Relaxed surfaces of Sr2Ga2O5 (Pbam)

Miller indices refer to the conventional cell with roughly a = 5.5 Å, b = 10.8 Å, c = 3.7 Å. A slab's termination, or an adsorbate's site, needn't be the most stable one. Unless it was free, the lattice is the bulk crystal's, which may come from another functional.

A (121) slab (16 Ga, 40 O and 16 Sr atoms), relaxed in r2SCAN+rVV10 with the first 29 atoms held:
72
Lattice="6.6956 0 0 -2.6842 12.6283 0 0 0 26.1174" pbc="T T F"
O 1.229 10.502 11.598
Sr 3.412 12.147 11.641
Ga 0.464 2.759 11.733
Ga 4.815 5.784 11.659
O 3.687 7.414 11.721
Sr -0.938 9.062 11.681
Ga 0.214 12.069 11.71
Sr 3.962 2.681 11.802
O -0.55 4.327 11.845
Sr 1.617 5.766 11.761
Ga 2.559 9.045 11.784
O 1.22 8.064 12.741
O -1.125 11.774 13.049
O 4.026 0.355 13.062
O -0.202 1.565 13.075
O 1.795 3.371 13.068
O 3.574 9.968 13.056
O 4.148 5.275 13.382
Ga 2.809 4.294 14.34
O -0.777 9.012 14.279
Sr 1.407 10.657 14.322
Ga 5.154 1.269 14.414
Sr -0.389 4.276 14.442
O 1.681 5.924 14.402
Sr 3.751 7.573 14.362
Ga -1.791 10.58 14.391
Sr 1.956 1.192 14.482
O 4.14 2.837 14.526
Ga 0.553 7.555 14.465
O -0.912 11.103 7.842
O 1.298 3.235 7.91
O -1.187 6.565 8.164
O 4.025 2.536 8.493
Sr -0.785 4.186 8.521
Sr 1.686 1.066 8.714
O 3.149 12.231 8.727
Sr 1.142 10.668 8.952
Sr 3.439 7.26 9.109
Ga -2.181 10.929 9.056
Ga 4.956 1.165 9.218
Ga 2.423 3.935 9.161
Ga 0.169 6.987 9.233
O 1.489 5.637 9.284
O 1.192 8.426 9.584
O 3.629 9.643 10.083
O 3.813 4.867 10.314
O 3.688 0.426 10.354
O 6.165 1.828 10.417
O -1.193 11.612 10.529
O 1.928 2.8 10.6
O -0.531 6.819 11.011
O -0.761 6.619 15.567
O 3.502 10.562 15.661
O -0.115 1.633 15.83
O 1.554 8.453 15.834
O 4.396 0.34 15.916
O 2.04 3.576 15.97
O -0.787 11.419 15.992
Ga 2.691 9.424 16.886
Ga 0.476 12.253 17.018
Ga 0.984 2.548 17.05
Sr 4.291 3.022 17.108
O 3.788 5.314 17.209
Sr 1.405 5.789 17.157
Sr -0.435 9.144 17.156
Sr 3.796 12.326 17.184
Ga 5.009 6.572 17.353
O 3.986 8.308 17.42
O 2.133 1.083 17.661
O 1.562 10.792 17.707
O -0.129 3.678 17.842
O -0.267 7.094 18.296
